Relaxed structures: amorphous Si14Sb6Te80

A learned potential made each cell by melting and quenching, and DFT then relaxed it at 0 K.

A cell of the glass, with its volume free (6 Sb, 14 Si and 80 Te atoms), relaxed in r2SCAN+rVV10:
100
Lattice="15.2908 0 0 0 15.2908 0 0 0 15.2908" pbc="T T T"
Te 8.445 3.165 0.006
Si 10.924 3.643 0.143
Te 0.992 0.527 0.167
Te 2.079 4.572 0.194
Te 4.977 1.693 0.28
Te 2.462 9.442 0.548
Te 7.194 10.65 0.893
Te 0.051 11.556 0.97
Te 4.067 13.089 0.993
Te 9.824 13.656 1.188
Te 11.786 1.532 1.321
Te 5.541 7.072 1.517
Te 11.363 5.649 1.648
Te 13.609 13.632 1.74
Te 11.201 9.762 1.823
Si 9.261 11.373 2.118
Te 14.794 7.741 2.172
Te 14.078 2.608 2.419
Te 3.385 10.434 3.012
Sb 6.115 9.352 3.148
Te 3.572 6.128 3.214
Te 7.228 14.489 3.338
Si 12.692 4.455 3.411
Sb 4.38 14.867 3.354
Te 9.157 2.615 3.669
Te 14.741 10 3.778
Te 1.216 13.918 3.827
Te 6.433 3.212 3.958
Si 10.536 9.335 4.222
Te 14.578 5.919 4.296
Te 9.045 7.258 4.367
Te 2.195 2.41 4.464
Te 10.796 15.028 4.518
Te 8.977 11.316 4.631
Te 12.718 13.094 4.96
Te 11.166 3.704 5.322
Te 3.779 12.873 5.263
Te 5.265 5.978 5.44
Si 1.079 0.45 5.559
Te 12.689 9.068 5.589
Si 7.181 14.978 5.799
Te 13.96 1.044 6.034
Te 5.824 1.786 6.294
Sb 1.672 4.462 6.431
Te 1.972 8.696 6.35
Te 4.714 8.596 6.525
Si 8.886 7.294 6.9
Te 14.286 3.63 7.023
Te 6.127 13.047 7.001
Te 9.415 15.15 6.986
Te 15.17 11.473 7.06
Te 7.717 5.127 7.445
Te 11.345 7.058 7.609
Te 2.332 15.169 7.717
Te 12.869 12.963 7.831
Te 7.762 9.223 8.106
Te 0.823 7.181 8.364
Te 10.029 10.825 8.45
Si 1.226 13.009 8.569
Te 2.789 3.269 8.717
Te 6.978 0.375 9.269
Te 10.394 3.007 9.262
Te 3.388 11.969 9.315
Te 3.649 5.884 9.364
Te 12.326 0.87 9.49
Si 11.186 8.822 9.477
Te 6.363 5.299 10.008
Te 13.426 9.646 10.24
Te 14.71 13.275 10.368
Te 13.944 5.553 10.536
Te 4.609 8.611 10.67
Te 8.506 2.022 10.917
Te 9.904 7.242 10.955
Te 2.184 9.968 11.003
Te 11.003 14.444 11.09
Te 7.072 13.089 11.213
Te 0.571 0.579 11.28
Si 13.899 7.72 11.828
Te 2.847 2.276 12.158
Te 7.212 10.444 12.258
Sb 0.912 4.997 12.351
Te 3.707 14.179 12.487
Te 0.886 7.884 12.949
Te 5.452 5.044 13.013
Te 9.866 10.83 13.003
Te 11.851 3.932 13.141
Sb 8.396 5.004 13.164
Si 10.295 8.36 13.183
Si 1.29 14.537 13.318
Te 4.911 7.725 13.355
Te 0.023 12.349 13.455
Te 11.806 0.237 13.599
Te 7.437 14.509 13.577
Te 12.658 8.01 14
Te 3.751 11.088 13.955
Te 14.553 4.261 14.477
Si 5.083 14.652 14.558
Si 2.65 2.272 14.688
Te 8.714 7.259 14.819
Sb 12.023 12.962 14.796

A cell of the glass, with its volume free (6 Sb, 14 Si and 80 Te atoms), relaxed in r2SCAN+rVV10:
100
Lattice="15.3678 0 0 0 15.3678 0 0 0 15.3678" pbc="T T T"
Te 10.776 2.313 0.055
Si 14.342 8.754 0.246
Te 4.313 11.481 0.381
Te 14.833 1.697 0.537
Te 11.397 13.058 0.514
Te 3.252 15.102 0.549
Si 0.37 6.969 0.832
Te 4.816 5.584 1.026
Te 9.25 14.727 0.973
Te 2.958 3.523 1.196
Te 6.885 1.651 1.981
Te 2.242 8.27 1.965
Te 7.849 4.226 2.103
Te 13.056 9.5 2.238
Sb 12.042 6.77 2.273
Te 9.03 7.707 2.363
Te 10.544 3.543 2.579
Te 14.73 5.587 2.629
Te 8.703 10.584 2.553
Te 0.007 12.88 2.74
Te 7.527 13.42 2.778
Sb 12.659 13.598 2.977
Te 13.198 1.031 3.252
Te 6.181 10.424 3.768
Te 1.198 0.595 3.967
Te 3.982 0.329 4.482
Te 5.896 7.668 4.537
Te 7.695 0.682 4.594
Te 1.166 3.385 4.574
Te 5.6 4.329 4.713
Te 8.991 6.807 5.008
Te 2.952 11.242 5.042
Te 11.828 6.533 5.077
Te 15.221 8.327 5.384
Te 14.39 12.196 5.453
Te 11.126 10.196 5.717
Te 9.849 12.721 5.711
Te 7.903 3.277 5.808
Te 11.774 0.961 5.898
Te 2.054 6.744 6.06
Si 0.783 10.554 6.15
Si 2.325 2.933 6.719
Te 6.062 13.228 6.826
Si 3.364 0.834 6.864
Sb 8.225 9.33 7.142
Te 13.889 2.629 7.2
Te 4.293 4.502 7.19
Si 3.732 12.396 7.158
Te 5.882 7.723 7.37
Te 12.888 10.732 7.765
Te 2.133 14.27 7.966
Te 12.738 14.56 8.016
Te 8.61 0.075 8.087
Te 10.588 4.312 8.103
Si 1.022 6.186 8.302
Te 14.092 7.168 8.457
Sb 10.114 13.076 8.47
Te 5.097 1.663 8.559
Te 0.875 10.782 8.663
Te 0.986 3.62 8.782
Te 10.079 8.232 8.97
Te 3.673 10.69 9.014
Te 7.226 11.342 9.158
Si 13.025 1.435 9.269
Te 8.171 4.506 9.453
Te 4.985 14.485 9.695
Te 10.97 2.459 10.294
Te 2.432 6.772 10.308
Si 8.57 6.813 10.396
Te 7.541 14.987 10.681
Te 13.707 5.546 10.755
Te 6.21 7.674 10.777
Te 14.907 1.247 10.946
Te 13.808 13.068 10.906
Te 5.482 5.133 11.743
Te 0.993 8.781 11.743
Te 8.106 10.438 11.695
Te 12.229 11.228 12.255
Te 9.803 12.575 12.326
Te 2.347 12.856 12.259
Si 13.516 15.104 12.408
Te 2.816 1.609 12.538
Te 11.135 0.354 12.621
Si 14.795 6.879 12.611
Te 9.558 6.284 12.681
Sb 4.804 11.523 12.921
Te 3.61 8.412 13.301
Te 6.023 14.123 13.386
Si 3.529 14.717 13.424
Te 12.812 7.853 13.827
Te 6.284 2.205 14.192
Te 0.877 5.479 14.154
Sb 6.761 5.106 14.327
Te 9.009 8.479 14.391
Te 0.345 10.613 14.516
Te 14.901 14.635 14.463
Te 13.145 3.45 14.602
Si 3.849 1.962 14.837
Te 6.256 8.099 14.974
Si 2.62 9.692 15.299

A cell of the glass, with its volume free (6 Sb, 14 Si and 80 Te atoms), relaxed in r2SCAN+rVV10:
100
Lattice="15.2936 0 0 0 15.2936 0 0 0 15.2936" pbc="T T T"
Te 13.038 7.41 0.095
Te 1.13 13.445 0.416
Te 7.929 14.05 0.457
Te 5.168 7.954 0.665
Te 1.74 3.247 0.807
Te 7.427 1.8 1.109
Te 1.268 9.179 1.182
Te 3.5 1.154 1.512
Te 9.764 9.41 1.743
Te 12.967 13.951 1.74
Te 13.144 11.166 1.9
Si 3.624 9.418 2.052
Te 4.185 11.872 2.164
Te 10.863 5.206 2.368
Te 10.183 14.383 2.371
Sb 0.573 11.575 2.515
Te 13.464 2.162 2.575
Te 7.204 4.144 2.75
Te 3.198 5.818 2.845
Si 0.348 3.341 2.967
Te 7.099 14.908 2.962
Te 15.07 5.769 3.337
Si 10.204 7.51 3.264
Te 6.637 11.461 3.466
Te 2.145 0.086 3.676
Te 4.67 3.653 3.778
Si 12.693 5.499 4.143
Te 3.86 8.232 4.299
Te 9.817 10.939 4.515
Te 8.088 7.201 4.63
Te 12.306 7.941 4.623
Te 9.242 2.231 4.664
Te 1.668 2.502 5.014
Te 11.049 0.22 5.365
Sb 13.536 1.652 5.431
Te 14.962 13.649 5.489
Si 5.992 12.016 5.914
Si 8.677 9.185 6.01
Te 14.879 10.902 5.992
Te 12.608 4.183 6.311
Te 3.605 12.653 6.317
Te 5.477 5.035 6.371
Te 5.113 0.749 6.613
Te 2.135 5.994 6.826
Te 7.339 14.007 6.921
Te 10.071 12.491 7.032
Si 8.647 2.805 7.055
Sb 2.124 10.245 7.111
Te 15.176 7.668 7.18
Te 6.592 9.931 7.241
Si 6.313 2.825 7.366
Te 9.529 5.062 7.73
Te 10.338 8.462 7.826
Te 13.662 13.919 7.981
Te 9.646 1.006 8.483
Te 14.018 1.235 8.662
Te 7.061 6.01 8.668
Si 10.457 10.738 8.813
Te 1.999 4.601 9.335
Te 1.577 0.984 9.45
Te 3.872 8.349 9.464
Te 1.265 11.451 9.565
Te 5.833 3.263 9.853
Te 14.865 7.739 9.98
Te 4.634 0.654 10.092
Te 12.656 10.869 10.059
Te 5.125 12.25 10.24
Si 1.946 6.91 10.389
Te 8.738 10.767 10.636
Si 3.317 10.542 10.691
Te 8.759 2.382 10.817
Te 11.765 13.987 10.942
Te 11.396 5.566 11.534
Te 8.332 6.902 11.53
Te 0.87 14.453 11.484
Te 11.456 1.691 11.616
Si 9.774 12.685 11.958
Te 14.173 4.686 12.207
Te 5.54 6.816 12.164
Sb 11.289 9.323 12.218
Te 7.939 14.379 12.223
Te 1.859 3.819 12.367
Si 6.06 12.684 12.555
Te 4.886 1.129 12.895
Te 2.3 6.479 12.9
Te 14.712 0.912 13.136
Te 2.787 10.053 13.131
Te 13.975 8.726 13.185
Si 5.059 9.011 13.681
Te 14.983 12.261 13.709
Te 8.262 3.612 13.804
Te 6.928 10.69 13.865
Te 10.733 11.595 14.028
Te 4.4 13.942 13.99
Sb 12.791 14.221 13.964
Sb 10.695 5.357 14.24
Te 9.042 7.721 14.168
Te 11.003 1.645 14.3
Te 5.841 4.915 14.286
Te 14.086 4.77 14.95

A cell of the glass, with its volume free (6 Sb, 14 Si and 80 Te atoms), relaxed in r2SCAN+rVV10:
100
Lattice="15.5435 0 0 0 15.5435 0 0 0 15.5435" pbc="T T T"
Te 6.838 14.745 0.061
Te 7.855 7.67 0.207
Si 9.841 4.271 0.598
Te 3.791 1.526 0.716
Te 4.271 5.902 0.696
Si 12.208 2.118 0.816
Te 1.121 8.523 1.184
Te 7.554 3.941 1.618
Si 12.245 11.27 1.576
Te 2.027 3.633 1.74
Te 14.388 12.701 1.788
Te 11.916 15.386 1.847
Te 7.158 11.08 1.853
Te 12.631 8.891 2.294
Te 11.615 4.011 2.384
Te 9.304 0.424 2.533
Te 0.258 6.184 2.501
Te 3.084 10.076 2.479
Te 15.466 2.035 2.65
Te 3.042 13.478 2.718
Te 10.597 12.358 3.204
Te 3.297 0.687 3.645
Sb 0.57 10.593 3.844
Te 5.922 0.013 4.637
Si 12.143 9.366 4.747
Te 9.751 10.227 4.775
Te 4.867 3.999 4.882
Si 9.789 0.878 4.969
Te 1.481 13.017 5.089
Te 12.248 0.48 5.383
Te 13.484 11.406 5.512
Te 8.823 3.116 5.596
Si 6.446 2.234 5.792
Te 0.242 2.226 6.016
Te 1.282 8.834 6.016
Te 8.606 14.405 5.971
Te 0.86 4.999 6.054
Te 12.785 7.413 6.066
Te 5.137 7.713 6.27
Te 4.195 11.856 6.396
Te 2.496 0.799 6.51
Te 12.331 3.875 7
Si 4.751 5.324 7.061
Si 14.967 10.062 7.12
Te 9.162 7.91 7.503
Si 12.295 1.462 7.715
Te 6.626 11.188 7.736
Si 6.775 8.66 7.951
Te 0.396 12.265 8.048
Te 5.991 1.831 8.213
Te 2.497 5.049 8.23
Te 10.897 12.497 8.413
Si 9.362 14.497 8.416
Si 2.839 11.661 8.543
Te 14.486 0.513 8.649
Te 6.381 4.514 8.82
Te 13.606 8.809 8.825
Te 10.299 1.144 9.211
Te 12.221 5.177 9.442
Te 3.043 9.42 9.654
Te 7.36 14.141 9.944
Si 9.015 7.294 9.968
Te 3.117 13.666 10.123
Te 6.53 7.758 10.323
Te 9.662 4.882 10.4
Te 13.581 14.25 10.526
Te 15.36 3.319 10.588
Te 14.604 10.545 10.957
Te 3.795 1.885 11.124
Te 10.892 12.652 11.153
Te 8.759 10.853 11.398
Sb 0.104 5.999 11.57
Te 10.403 8.609 11.621
Te 7.84 0.752 11.723
Te 3.397 5.927 11.692
Te 4.888 12.486 11.854
Te 13.168 2.847 12.349
Sb 2.888 10.563 12.313
Te 1.424 1.141 12.518
Te 12.968 6.118 12.686
Te 0.096 8.938 12.887
Te 13.822 0.12 12.957
Te 6.972 4.515 13.08
Te 0.659 12.972 13.061
Te 5.6 0.35 13.229
Sb 4.235 3.714 13.24
Te 4.933 9.326 13.865
Te 0.792 5.025 14.154
Sb 2.814 7.317 14.203
Te 10.504 2.421 14.504
Te 9.979 6.304 14.614
Te 11.604 11.189 14.661
Te 2.298 14.955 14.656
Sb 8.602 11.052 14.83
Te 9.365 13.717 14.827
Te 15.377 11.203 15.06
Si 6.627 5.503 15.396
Te 5.585 12.071 15.381
Te 14.556 2.028 15.498
Te 14.197 6.197 15.509

A cell of the glass, with its volume free (6 Sb, 14 Si and 80 Te atoms), relaxed in r2SCAN+rVV10:
100
Lattice="15.3055 0 0 0 15.3055 0 0 0 15.3055" pbc="T T T"
Si 3.169 15.084 0.009
Te 8.25 11.185 0.193
Te 12.465 10.275 0.719
Te 3.106 2.206 0.767
Te 10.61 3.163 0.868
Si 6.855 7.589 1.103
Te 3.498 9.661 1.19
Te 9.725 13.397 1.231
Te 2.11 13.434 1.611
Te 5.398 5.779 2.002
Sb 2.774 7.099 2.231
Te 14.929 7.625 2.506
Te 6.877 11.185 2.65
Te 6.898 0.295 2.657
Te 13.647 3.786 2.816
Te 13.49 11.778 2.801
Si 7.754 8.772 3.024
Te 9.176 3.76 3.122
Si 3.466 2.134 3.268
Te 11.314 0 3.421
Te 10.236 9.001 3.351
Te 13.862 1.156 3.594
Te 5.837 2.446 4.027
Te 2.126 4.144 4.104
Te 2.275 0.132 4.193
Te 14.139 9.466 4.389
Te 1.936 10.712 4.488
Te 12.139 5.279 4.733
Sb 9.831 11.68 4.739
Te 2.965 8.134 4.971
Te 4.358 12.071 5.02
Te 7.51 14.11 4.95
Sb 10.47 2.112 5.099
Te 6.86 7.784 5.203
Te 4.218 5.125 5.647
Te 0.039 13.291 5.91
Te 0.317 6.641 6.025
Te 11.14 8.195 6.273
Te 8.421 0.786 6.609
Si 8.86 7.132 6.672
Te 11.918 11.957 6.748
Te 2.854 0.96 6.782
Te 9.494 4.682 6.938
Te 8.172 11.053 7.041
Te 13.525 5.077 7.196
Te 0.408 2.117 7.255
Si 3.741 12.017 7.46
Si 14.749 15.118 7.601
Te 12.224 0.155 7.751
Si 1.353 12.305 7.85
Te 6.984 3.986 8.144
Te 3.223 4.476 8.2
Te 4.371 9.734 8.404
Si 10.187 11.442 8.515
Te 5.243 13.778 8.487
Sb 1.771 6.911 8.561
Te 12.223 7.302 8.717
Te 0.373 10.151 8.698
Te 8.01 7.863 8.927
Te 12.425 2.209 9.596
Te 0.651 14.064 9.605
Si 7.601 5.642 10.016
Te 10.015 13.603 10.012
Te 15.045 5.598 10.106
Si 2.514 9.897 10.133
Te 11.295 9.85 10.211
Te 5.486 2.606 10.481
Te 12.873 13.238 10.488
Te 1.217 3.381 10.826
Si 5.141 12.72 10.779
Te 6.836 10.873 11.108
Te 7.341 0.677 11.25
Te 3.415 0.734 11.434
Te 9.225 4.345 11.49
Te 2.851 11.994 11.505
Te 2.474 7.98 11.627
Te 5.997 6.529 11.769
Te 12.958 0.687 11.958
Si 5.429 14.598 12.159
Te 14.628 10.233 12.35
Te 8.613 12.622 12.386
Te 11.875 6.752 12.57
Te 9.847 8.637 12.601
Te 2.857 4.368 12.842
Sb 12.424 11.839 13.088
Si 7.614 5.245 13.242
Te 12.673 3.306 13.275
Te 1.553 15.137 13.389
Te 0.754 5.496 14.263
Te 10.807 14.649 14.269
Te 8.777 1.826 14.511
Te 6.51 3.438 14.566
Te 5.432 14.1 14.625
Te 5.501 8.929 14.735
Te 0.883 12.097 14.711
Te 13.69 13.801 14.703
Te 14.894 3.067 14.882
Te 8.858 6.758 14.959
Te 12.989 6.914 15.08
Sb 14.899 9.202 15.067

A cell of the glass, with its volume free (6 Sb, 14 Si and 80 Te atoms), relaxed in r2SCAN+rVV10:
100
Lattice="15.3557 0 0 0 15.3557 0 0 0 15.3557" pbc="T T T"
Te 8.512 14.018 0.195
Te 11.089 2.557 0.32
Te 14.347 2.212 0.626
Te 11.993 14.093 0.736
Si 14.368 15.032 0.696
Te 1.841 2.02 0.827
Te 5.997 12.985 0.828
Te 4.584 6.933 1.212
Te 1.28 8.17 1.498
Te 7.355 10.483 1.543
Te 3.292 11.147 1.503
Te 10.012 4.872 1.644
Te 14.345 9.982 1.807
Si 10.942 0.683 2.079
Te 8.52 7.652 2.131
Te 7.116 2.073 2.157
Te 0.074 5.838 2.22
Si 8.665 0.054 2.279
Te 12.393 8.213 2.478
Sb 5.084 9.342 2.754
Te 0.029 14.215 2.877
Si 1.63 0.844 3.038
Te 3.961 15.213 3.323
Te 10.946 11.616 3.507
Te 3.97 3.917 3.704
Te 8.73 3.635 3.836
Sb 2.846 12.702 3.951
Te 12.331 1.182 4.101
Te 7.714 14.297 4.362
Si 0.623 6.079 4.704
Te 0.486 2.096 4.915
Te 11.98 5.08 4.855
Sb 11.943 9.443 4.995
Te 9.448 7.778 5.072
Te 14.729 10.806 5.142
Si 1.915 4.166 5.186
Te 1.911 8.17 5.171
Te 5.253 11.817 5.274
Te 5.843 6.807 5.453
Te 9.961 13.148 5.607
Si 5.028 4.474 5.942
Sb 10.391 1.208 6.157
Te 13.984 6.431 6.248
Te 13.445 13.314 6.376
Te 6.828 2.819 6.653
Te 8.111 9.704 6.742
Te 4.305 0.248 6.754
Te 3.22 10.935 6.998
Te 2.224 13.923 7.127
Te 11.28 3.749 7.221
Te 3.03 4.376 7.456
Si 6.868 7.647 7.613
Si 14.47 10.1 7.562
Te 0.946 8.336 7.974
Te 12.029 9.49 8.04
Te 12.324 0.252 8.065
Te 8.888 6.226 8.158
Si 7.557 4.138 8.73
Te 14.708 12.387 8.697
Te 8.331 14.586 8.722
Te 6.637 12.291 8.812
Te 0.591 0.873 8.947
Te 4.806 0.994 9.394
Te 5.227 7.708 9.565
Te 4.212 10.507 9.616
Sb 10.827 13.501 9.565
Te 9.204 2.66 9.858
Te 0.597 4.963 9.883
Te 5.568 4.723 10.118
Te 12.023 6.258 10.338
Si 2.586 0.332 10.407
Si 0.212 2.627 10.758
Te 15.339 8.674 10.911
Te 12.303 9.311 11.024
Te 2.549 13.268 11.057
Si 14.358 6.337 11.267
Te 9.343 9.199 11.266
Si 6.992 12.407 11.324
Te 13.178 2.926 11.443
Te 13.092 11.982 11.723
Te 10.316 15.239 11.767
Te 9.396 11.885 11.99
Te 9.928 4.599 12.208
Te 6.545 14.704 12.233
Te 2.12 1.958 12.328
Te 5.433 10.889 12.619
Te 3.011 7.863 12.752
Te 12.658 0.634 12.916
Te 5.641 3.139 13.304
Sb 4.337 13.471 13.455
Te 8.378 2.702 13.725
Te 1.881 5.487 13.694
Te 14.596 6.167 13.826
Te 5.419 7.261 13.997
Te 0.315 14.18 14.002
Te 11.129 6.342 14.29
Te 13.212 10.696 14.299
Te 0.515 11.508 14.514
Te 9.318 8.341 14.815
Te 4.887 1.129 14.981
